Relaxed point defects in Ti5TaC3 (C2/m)

Each is one defect in a periodic cell, named by the atoms that it adds and removes. Nearby atoms may have rearranged, and its site needn't be the most stable one. Unless it was free, the lattice is the bulk crystal's, which may come from another functional.

One interstitial He atom (C24HeTa8Ti40), relaxed in r2SCAN with the lattice free:
73
Lattice="3.3055 -7.1068 -7.0715 6.6216 0.0126 -14.1506 2.8946 -0.0055 14.1569" pbc="T T T"
Ti 9.336 -5.688 -16.483
Ti 6.618 -4.99 -14.132
C 6.631 -0.004 -14.141
C 7.66 -3.537 -12.976
Ta 6.583 -0.001 -12.013
Ti 8.673 -5.001 -11.796
Ti 6.064 -3.566 -11.55
C 9.73 -3.582 -10.588
C 4.98 -0.009 -10.606
Ti 6.027 -5.682 -9.405
Ti 10.784 -4.999 -9.396
C 5.969 -3.569 -9.407
Ti 6.03 -1.45 -9.413
Ta 8.124 -3.584 -9.18
C 7.053 -0.027 -8.239
Ti 5.948 -3.58 -7.263
Ti 8.075 -5.696 -7.064
Ti 3.311 -4.985 -7.06
C 8.073 -3.569 -7.054
Ti 3.316 -2.139 -7.063
Ti 8.078 -1.437 -7.062
C 3.323 -0.01 -7.074
Ti 5.421 -6.971 -6.872
Ti 10.198 -3.566 -6.851
Ti 5.449 0.005 -6.864
C 4.344 -3.553 -5.891
Ta 8.018 -3.564 -4.93
Ta 3.27 0.001 -4.947
Ti 10.133 -5.682 -4.713
Ti 5.368 -5 -4.724
C 10.169 -3.561 -4.706
Ti 5.369 -2.129 -4.718
C 5.422 -0.009 -4.717
Ti 2.749 -3.573 -4.481
Ti 7.513 -0.014 -4.479
C 6.415 -3.568 -3.521
C 1.665 -0.002 -3.536
Ti 10.086 -3.554 -2.564
Ti 5.336 -0.009 -2.573
Ti 2.729 -1.445 -2.403
Ti 7.465 -5.003 -2.327
C 2.668 -3.57 -2.346
Ti 7.454 -2.131 -2.312
C 7.436 -0.008 -2.345
Ta 4.818 -3.58 -2.11
C 8.482 -3.575 -1.153
C 3.731 -0.047 -1.155
Ti 2.616 -3.734 -0.222
Ti 7.407 0.003 -0.196
Ti 4.756 -5.704 0.012
C 4.735 -3.561 0.028
Ti 9.443 -2.146 0.03
Ti 4.874 -1.431 -0.018
Ti 6.877 -3.584 0.221
He 2.674 -1.761 0.429
C 5.81 -0.005 1.187
Ta 4.718 -3.583 2.158
Ti 6.838 -1.448 2.346
C 2.125 -0.026 2.347
Ti 6.813 -5.691 2.358
C 6.863 -3.571 2.367
Ti 2.033 -2.15 2.443
Ti 4.22 -0.004 2.613
Ti 6.771 -3.563 4.503
Ti 2.021 -0.012 4.498
C 4.115 -0.019 4.743
Ti 4.147 -2.141 4.754
Ta 6.268 -0.021 4.957
C 5.179 -3.568 5.925
Ti 4.091 -0.016 6.883
C 2.487 -0.023 8.255
Ti 3.518 -1.454 9.427
Ta 2.963 -0.034 12.039

One interstitial Cl atom (C24ClTa8Ti40), relaxed in r2SCAN with the lattice free:
73
Lattice="-3.3043 -7.1378 7.0635 6.6467 -0.0525 -14.1614 2.8711 0.0269 14.1517" pbc="T T T"
Ta 6.621 -0.118 -12.04
C 5 -0.045 -10.648
Ti 6.029 -1.482 -9.433
Ti 3.359 -5.039 -7.116
Ti 3.401 -2.146 -7.122
C 4.368 -3.604 -5.935
Ta 3.28 -0.036 -4.965
Ti 5.414 -2.17 -4.777
C 5.429 -0.032 -4.748
Ti 2.782 -3.522 -4.5
Ti 5.336 -0.106 -2.623
Ti 2.744 -5.73 -2.405
C 2.689 -3.595 -2.375
Ti 7.526 -2.207 -2.427
C 7.44 -0.073 -2.38
Ti 2.704 -1.458 -2.345
Ta 4.838 -3.592 -2.157
C 3.748 -7.156 -1.214
C 3.75 -0.024 -1.188
Ti 2.658 -3.628 -0.233
Ti 7.418 -0.425 -0.249
C 0.032 -7.152 -0.036
Ti 4.797 -5.742 -0.048
Ti 0.016 -5.024 -0.011
C 4.782 -3.614 -0.023
Ti 0.079 -2.189 -0.048
Ti 4.717 -1.482 -0.001
C 0.014 -0.043 -0.009
Ti 2.156 -7.138 0.173
Ti 6.91 -3.59 0.173
C 1.066 -3.609 1.155
C 5.747 -0.154 1.201
Ta 4.72 -3.642 2.106
Ti 2.069 -5.035 2.346
C 6.878 -3.618 2.315
Ti 2.089 -2.145 2.31
C 2.103 -0.006 2.339
Ti 6.801 -1.495 2.378
Ti 4.219 -7.136 2.557
Ti -0.54 -3.568 2.568
C -1.62 -7.133 3.523
C 3.118 -3.583 3.525
Ti 6.796 -3.625 4.458
Ti 2.011 -0.008 4.471
Ti -0.556 -5.708 4.708
Ti 4.171 -5.022 4.71
C -0.632 -3.569 4.7
Ti 4.188 -2.106 4.651
Ta 1.496 -3.51 4.917
C 5.242 -3.447 5.828
Ti -0.671 -3.583 6.847
Ti 4.079 -0.011 6.856
Cl 3.842 -5.369 7.046
C 1.457 -3.532 7.047
Ti 1.454 -5.727 7.056
Ti 1.392 -1.386 7.087
Ti -1.163 -7.13 7.256
Ti 3.571 -3.176 7.279
Ta 1.393 -3.567 9.179
Ti 3.514 -5.716 9.383
Ti -1.277 -5.005 9.394
C 3.549 -3.528 9.409
Ti 3.463 -1.394 9.456
Ti 0.888 -7.114 9.634
C -0.214 -3.58 10.579
Ti 3.466 -3.603 11.535
C 0.807 -7.121 11.777
Ti 0.827 -5.005 11.796
Ta 2.964 -7.096 11.987
Ta 2.949 0.019 12.011
C 1.873 -3.585 12.955
C -0.835 -7.101 15.299
Ti 0.211 -5.681 16.458

One interstitial F atom (C24FTa8Ti40), relaxed in r2SCAN with the lattice free:
73
Lattice="3.306 -7.1224 -7.065 6.6172 0.0122 -14.1396 2.8917 -0.0086 14.1455" pbc="T T T"
Ti 9.29 -5.692 -16.479
C 7.621 -3.583 -12.971
Ta 6.539 -7.111 -12.015
Ta 6.545 -0.01 -12.025
Ti 8.655 -5.006 -11.804
Ti 6.032 -3.591 -11.549
C 9.696 -3.573 -10.599
Ti 8.607 -7.117 -9.654
Ti 5.96 -5.707 -9.383
Ti 10.744 -5.007 -9.403
C 5.93 -3.571 -9.407
Ti 6.009 -1.43 -9.437
Ta 8.094 -3.564 -9.194
C 7.018 0.008 -8.247
Ti 5.915 -3.348 -7.285
Ti 8.034 -5.717 -7.056
F 5.664 -5.355 -7.072
C 8.021 -3.572 -7.061
Ti 8.064 -1.422 -7.086
Ti 10.157 -3.585 -6.864
Ti 5.414 -0.023 -6.872
C 4.29 -3.516 -5.881
Ta 7.999 -3.543 -4.932
Ti 5.369 -5.002 -4.761
Ti 10.093 -5.699 -4.734
C 10.143 -3.574 -4.723
Ti 5.331 -2.116 -4.707
C 5.386 0.002 -4.727
Ti 2.721 -3.593 -4.489
Ti 7.482 -0.006 -4.486
C 6.385 -3.575 -3.54
Ti 5.296 -7.118 -2.595
Ti 10.049 -3.578 -2.586
C 2.637 -3.589 -2.352
Ti 2.692 -1.471 -2.372
C 7.388 -0.009 -2.35
Ti 7.436 -5.014 -2.348
Ti 7.425 -2.135 -2.333
Ta 4.789 -3.598 -2.128
C 8.454 -3.584 -1.171
C 3.732 -0.071 -1.198
Ti 2.609 -3.564 -0.207
Ti 7.375 0.001 -0.208
Ti 4.729 -5.714 0.005
Ti 9.491 -5.005 -0.004
C 4.733 -3.587 -0.001
Ti 9.467 -2.161 0.013
Ti 4.762 -1.459 -0.013
C 9.511 -0.012 -0.012
Ti 6.855 -3.593 0.205
Ti 2.108 -0.239 0.206
C 5.769 -0.016 1.161
Ta 4.679 -3.577 2.128
C 6.831 -3.578 2.345
Ti 6.805 -1.452 2.324
C 2.092 -0.016 2.329
Ti 6.784 -5.704 2.35
Ti 2.013 -2.157 2.359
Ti 4.187 -0.056 2.592
C 7.835 -0.011 3.526
Ti 6.728 -3.54 4.475
Ti 4.11 -2.143 4.743
C 4.083 -0.017 4.721
Ta 6.235 -0.019 4.939
C 5.145 -3.58 5.906
Ti 4.059 -0.003 6.862
Ti 6.186 -5.001 7.058
Ti 6.152 -2.137 7.08
C 6.181 -0.009 7.067
C 2.46 -0.011 8.238
Ti 3.489 -1.461 9.4
C 4.529 -0.02 10.607
Ta 2.915 -0.053 11.999

One interstitial N atom (C24NTa8Ti40), relaxed in r2SCAN with the lattice free:
73
Lattice="-3.2803 -7.0822 7.0378 6.6219 -0.0855 -14.1326 2.8788 0.0445 14.1315" pbc="T T T"
Ta 6.576 -0.161 -12.012
C 4.99 -0.091 -10.597
Ti 5.928 -1.532 -9.224
Ti 3.539 -2.166 -7.165
N 5.709 -1.842 -7.092
C 4.338 -3.743 -5.896
Ti 5.489 -2.152 -4.959
Ta 3.262 -0.097 -4.959
Ti 2.787 -3.512 -4.527
Ti 5.324 -0.101 -2.61
Ti 2.756 -5.7 -2.432
C 2.693 -3.57 -2.39
Ti 7.499 -2.17 -2.398
C 7.413 -0.043 -2.355
Ti 2.681 -1.458 -2.323
Ta 4.841 -3.524 -2.171
C 3.799 -7.024 -1.249
C 3.738 -0.023 -1.182
Ti 2.659 -3.6 -0.245
Ti 7.395 -0.08 -0.218
Ti 4.835 -5.715 -0.058
C 4.782 -3.581 -0.046
Ti 0.044 -2.145 -0.046
Ti 4.752 -1.454 -0.005
C 0.013 -0.018 -0.005
Ti 2.159 -6.989 0.174
Ti 6.901 -3.561 0.166
C 1.057 -3.577 1.132
C 5.801 -0.041 1.158
Ta 4.728 -3.612 2.088
C 2.135 -7.105 2.308
Ti 2.049 -4.989 2.348
C 6.883 -3.598 2.303
Ti 2.114 -2.141 2.273
Ti 6.797 -1.47 2.347
C 2.102 -0.029 2.34
Ti 4.238 -7.047 2.556
Ti -0.529 -3.499 2.559
C 3.134 -3.558 3.508
Ti 6.778 -3.675 4.43
Ti 2.008 -0.087 4.477
Ti -0.534 -5.693 4.639
Ti 4.145 -4.999 4.724
C -0.621 -3.577 4.68
Ti 4.227 -2.136 4.667
C 4.095 -0.015 4.708
Ta 1.533 -3.502 4.909
C 5.212 -3.558 5.877
Ti -0.644 -3.692 6.813
Ti 4.076 -0.052 6.846
Ti 1.53 -5.697 7.001
Ti 6.181 -5.008 7.044
C 1.478 -3.567 7.037
Ti 1.256 -1.433 7.115
Ti -1.144 -7.081 7.232
Ti 3.598 -3.503 7.235
C 2.462 0.003 8.204
Ta 1.433 -3.612 9.173
Ti 3.559 -5.672 9.345
Ti -1.241 -4.982 9.419
C 3.578 -3.539 9.373
Ti 3.447 -1.419 9.414
Ti 0.92 -7.071 9.607
C -0.195 -3.508 10.547
C 4.54 0.003 10.573
Ti 3.473 -3.566 11.512
Ti 0.835 -4.966 11.774
Ta 2.961 -7.025 11.946
C 1.873 -3.514 12.923
C 2.915 -7.07 14.082
Ti 2.863 -4.94 14.118
Ti 0.248 -5.638 16.395
Ta -0.334 -7.025 19.031

One interstitial B atom (BC24Ta8Ti40), relaxed in r2SCAN with the lattice free:
73
Lattice="-3.2956 -7.0571 7.0435 6.669 -0.1124 -14.1637 2.8638 0.0605 14.1459" pbc="T T T"
Ta 6.609 -0.235 -11.971
Ti 5.857 -1.493 -9.282
Ti 3.353 -2.209 -7.106
C 4.364 -3.648 -5.93
Ta 3.263 -0.113 -4.949
Ti 5.411 -2.2 -4.788
C 5.419 -0.079 -4.715
Ti 2.765 -3.555 -4.518
C 1.664 -0.046 -3.534
Ti 5.34 -0.12 -2.588
Ti 2.768 -5.712 -2.404
C 2.686 -3.595 -2.391
Ti 7.512 -2.194 -2.386
C 7.44 -0.076 -2.36
Ti 2.695 -1.474 -2.318
Ta 4.842 -3.561 -2.157
C 3.737 -7.128 -1.173
C 3.741 -0.027 -1.176
Ti 2.666 -3.658 -0.259
Ti 7.41 -0.103 -0.21
Ti 4.826 -5.727 -0.064
Ti 0.059 -2.16 -0.067
C 4.796 -3.601 -0.033
Ti 4.752 -1.465 -0.001
C 0.004 -0.03 0.019
Ti 2.144 -7.074 0.196
Ti 6.919 -3.567 0.179
C 1.073 -3.603 1.11
C 5.79 -0.035 1.153
Ta 4.756 -3.666 2.094
Ti 2.248 -2.181 2.176
Ti 2.041 -5.02 2.341
C 6.9 -3.594 2.325
C 2.158 -0.009 2.282
Ti 6.759 -1.467 2.36
Ti 4.227 -7.107 2.547
Ti -0.511 -3.446 2.582
C 3.154 -3.606 3.495
B 0.718 -1.781 3.529
Ti 6.771 -3.66 4.45
Ti 1.947 -0.116 4.476
Ti -0.547 -5.65 4.666
Ti 4.14 -5.017 4.734
Ti 4.211 -2.146 4.679
C 4.069 -0.02 4.715
C -0.722 -3.553 4.775
Ta 1.496 -3.439 4.865
C 5.18 -3.579 5.887
Ti -0.68 -3.591 6.867
Ti 4.05 -0.047 6.861
Ti 1.507 -5.663 7.001
C 1.432 -3.532 7.039
Ti 6.167 -5.008 7.082
Ti 1.378 -1.402 7.124
C 6.173 -0.012 7.073
Ti -1.179 -7.028 7.234
Ti 3.559 -3.511 7.249
C 2.454 0.014 8.244
Ta 1.377 -3.56 9.178
Ti 3.533 -5.654 9.349
Ti -1.312 -4.969 9.435
C 3.529 -3.537 9.399
Ti 3.457 -1.42 9.425
Ti 0.903 -7.011 9.633
C 4.519 -7.065 10.589
C -0.228 -3.516 10.592
Ti 3.447 -3.563 11.536
Ti 0.786 -4.949 11.814
Ta 2.917 -7.005 11.989
C 1.846 -3.515 12.959
Ti 2.848 -4.943 14.147
Ti 0.218 -5.609 16.433
Ta -0.373 -6.999 19.068

One interstitial P atom (C24PTa8Ti40), relaxed in r2SCAN with the lattice free:
73
Lattice="3.3136 -7.0885 -7.0714 6.6994 0.0995 -14.2092 2.8425 -0.0514 14.1753" pbc="T T T"
Ta 9.981 -6.922 -19.185
C 8.386 -6.974 -17.765
Ti 9.396 -5.552 -16.522
C 10.476 -6.979 -15.393
Ti 6.721 -4.893 -14.217
Ti 6.689 -2.039 -14.183
Ti 8.812 -7.012 -13.981
C 7.736 -3.461 -13.026
Ta 6.605 -6.985 -12.014
Ti 8.779 -4.917 -11.889
Ti 6.11 -3.557 -11.63
Ti 8.664 -7.036 -9.685
Ti 6.349 -1.306 -9.692
C 6.106 -3.555 -9.551
Ti 10.837 -4.932 -9.483
Ti 6.02 -5.637 -9.404
Ta 8.192 -3.558 -9.234
P 4.735 -1.758 -8.246
Ti 10.734 -7.037 -7.31
Ti 5.954 -3.544 -7.3
Ti 8.18 -1.344 -7.157
Ti 8.07 -5.645 -7.072
Ti 3.328 -4.974 -7.087
C 8.085 -3.492 -7.11
Ti 10.19 -3.571 -6.887
C 4.312 -3.559 -5.86
Ta 8.025 -3.467 -4.978
Ti 5.408 -4.966 -4.75
C 5.439 0.032 -4.755
C 5.442 -7.083 -4.741
Ti 10.118 -5.624 -4.738
C 10.172 -3.504 -4.736
Ti 5.341 -2.098 -4.704
Ti 7.536 0.01 -4.536
Ti 2.734 -3.628 -4.447
C 6.431 -3.519 -3.546
Ti 5.369 -7.001 -2.594
Ti 10.1 -3.471 -2.606
Ti 7.507 -4.955 -2.372
Ti 7.468 -2.084 -2.351
Ti 2.728 -1.419 -2.367
C 7.449 0.036 -2.389
C 2.662 -3.539 -2.325
Ta 4.826 -3.558 -2.12
C 8.504 -3.511 -1.183
C 3.752 0.003 -1.183
Ti 7.364 -7.028 -0.209
Ti 2.644 -3.526 -0.19
Ti 4.736 -5.67 0.036
C 4.771 -3.54 0.008
Ti 4.791 -1.409 -0.014
C 0.015 -0.009 -0.021
C 9.422 -7.041 0.069
Ti 6.899 -3.553 0.203
Ti 2.145 -0.019 0.194
C 5.811 0.02 1.148
C 5.766 -7.108 1.192
Ta 4.71 -3.524 2.137
Ti 6.873 -1.405 2.287
Ti 6.753 -5.671 2.388
C 6.86 -3.536 2.353
Ti 2.046 -2.127 2.371
Ti 4.223 -0.033 2.588
C 3.092 -3.584 3.542
Ti 6.756 -3.568 4.515
C 4.129 -0.009 4.73
Ti 4.073 -2.149 4.78
Ta 6.292 -0.002 4.933
C 5.087 -3.61 5.952
Ti 5.903 -2.197 7.328
Ti 3.478 -1.468 9.418
C 4.509 -0.031 10.624
Ta 2.904 -0.072 12.036

One interstitial H atom (C24HTa8Ti40), relaxed in r2SCAN with the lattice free:
73
Lattice="3.3079 -7.1094 -7.07 6.6136 -0.002 -14.139 2.8951 0.0006 14.1472" pbc="T T T"
Ta 9.889 -7.089 -19.088
C 8.29 -7.098 -17.676
Ti 9.335 -5.659 -16.48
C 10.362 -7.091 -15.309
C 6.638 -7.093 -14.14
Ti 6.639 -4.964 -14.142
Ti 6.641 -2.116 -14.143
Ti 8.761 -7.09 -13.937
C 7.67 -3.542 -12.973
Ta 6.586 -7.095 -12.013
C 8.739 -7.095 -11.797
Ti 8.691 -4.975 -11.794
Ti 10.832 -7.092 -11.554
Ti 6.078 -3.538 -11.556
C 4.984 -7.094 -10.607
C 10.74 -7.105 -9.422
Ti 6.036 -5.66 -9.411
Ti 10.766 -4.979 -9.392
C 5.982 -3.538 -9.42
Ti 6.027 -1.417 -9.409
Ta 8.125 -3.51 -9.21
C 7.059 -7.093 -8.238
H 10.016 -5.325 -7.577
Ti 5.967 -3.537 -7.277
C 3.33 -7.091 -7.076
Ti 8.103 -5.666 -7.085
Ti 3.359 -4.961 -7.077
C 8.089 -3.532 -7.077
Ti 3.333 -2.112 -7.076
Ti 8.086 -1.407 -7.067
Ti 5.455 -7.09 -6.867
Ti 10.217 -3.522 -6.858
C 9.113 -7.098 -5.89
C 4.364 -3.536 -5.906
Ta 8.031 -3.54 -4.946
C 5.427 -7.093 -4.723
Ti 10.133 -5.663 -4.699
Ti 5.385 -4.973 -4.736
C 10.182 -3.543 -4.718
Ti 5.387 -2.107 -4.736
Ti 7.521 -7.086 -4.486
Ti 2.768 -3.546 -4.492
C 6.434 -3.54 -3.537
Ti 5.342 -7.097 -2.585
Ti 10.097 -3.54 -2.581
Ti 5.331 -0.016 -2.599
C 2.682 -3.537 -2.352
C 7.434 -7.093 -2.347
Ti 7.48 -4.974 -2.337
Ti 7.48 -2.107 -2.335
Ti 2.723 -1.419 -2.339
Ta 9.585 -7.093 -2.118
Ta 4.833 -3.534 -2.126
C 8.504 -3.541 -1.164
Ti 7.409 -7.094 -0.203
Ti 2.656 -3.54 -0.207
Ti 7.41 -0.004 -0.198
Ti 4.781 -5.668 -0.001
C 4.779 -3.538 0.001
Ti 4.779 -1.409 0.003
Ti 6.901 -3.537 0.206
C 5.81 -7.09 1.17
Ta 4.725 -3.545 2.128
Ti 6.835 -5.659 2.34
Ti 2.079 -2.102 2.335
Ti 6.829 -1.424 2.344
C 6.877 -3.541 2.35
C 3.127 -3.534 3.538
Ti 6.786 -3.548 4.486
Ti 4.177 -2.102 4.733
Ta 6.277 -7.09 4.946
C 5.205 -3.536 5.902
Ti 3.527 -1.419 9.408

One interstitial O atom (C24OTa8Ti40), relaxed in r2SCAN with the lattice free:
73
Lattice="3.2867 -7.0926 -7.0438 6.6156 0.0613 -14.1292 2.8855 -0.033 14.1325" pbc="T T T"
Ta 9.874 -7.007 -19.06
C 8.278 -7.041 -17.645
Ti 9.296 -5.604 -16.431
C 10.353 -7.046 -15.274
C 6.615 -7.04 -14.113
Ti 6.663 -4.905 -14.144
Ti 6.62 -2.063 -14.119
C 7.665 -3.48 -12.956
Ta 6.582 -7 -11.977
C 8.728 -7.058 -11.778
Ti 8.701 -4.929 -11.8
Ti 6.067 -3.513 -11.542
Ti 8.624 -7.043 -9.64
Ti 5.99 -5.627 -9.382
Ti 10.777 -4.946 -9.438
C 5.963 -3.498 -9.404
Ti 6.068 -1.378 -9.429
Ta 8.109 -3.556 -9.205
C 7.026 -7.076 -8.227
Ti 10.69 -7.042 -7.261
Ti 5.95 -3.465 -7.267
C 3.312 -7.09 -7.063
Ti 3.352 -4.96 -7.073
C 8.076 -3.515 -7.07
Ti 8.232 -1.38 -7.132
Ti 8.028 -5.651 -7.038
Ti 5.455 0.002 -6.872
Ti 10.189 -3.659 -6.844
C 9.088 -7.067 -5.886
C 4.338 -3.51 -5.908
Ta 8.012 -3.479 -4.939
Ti 5.395 -4.952 -4.751
C 5.413 -7.077 -4.716
Ti 10.087 -5.646 -4.683
C 10.171 -3.522 -4.718
Ti 5.337 -2.085 -4.709
Ti 2.77 -3.604 -4.464
Ti 7.527 -0.018 -4.5
C 1.67 0.009 -3.559
C 6.413 -3.514 -3.538
Ti 5.306 -7.013 -2.589
Ti 10.074 -3.465 -2.591
Ti 7.489 -4.943 -2.367
Ti 2.736 -1.414 -2.367
C 7.435 0.022 -2.364
C 7.405 -7.066 -2.332
C 2.662 -3.54 -2.337
Ti 7.439 -2.09 -2.313
Ta 4.817 -3.549 -2.122
C 8.488 -3.521 -1.164
Ti 7.387 -6.93 -0.206
Ti 2.644 -3.512 -0.2
Ti 4.723 -5.657 0.02
C 4.764 -3.527 0.01
Ti 4.785 -1.4 -0.019
Ti 6.887 -3.547 0.212
Ti 2.144 -0.013 0.19
C 5.753 -6.991 1.212
Ta 4.706 -3.484 2.136
Ti 6.851 -1.406 2.307
Ti 6.799 -5.643 2.388
C 6.855 -3.518 2.358
Ti 2.053 -2.111 2.357
Ti 4.216 -0.031 2.585
C 3.119 -3.533 3.55
Ti 6.762 -3.478 4.494
Ti 4.07 -2.103 4.884
Ta 6.278 -0.017 4.933
C 5.208 -3.659 5.868
Ti 6.058 -2.116 7.126
O 3.837 -1.779 7.062
Ti 3.604 -1.454 9.239
Ta 2.968 -0.073 11.987
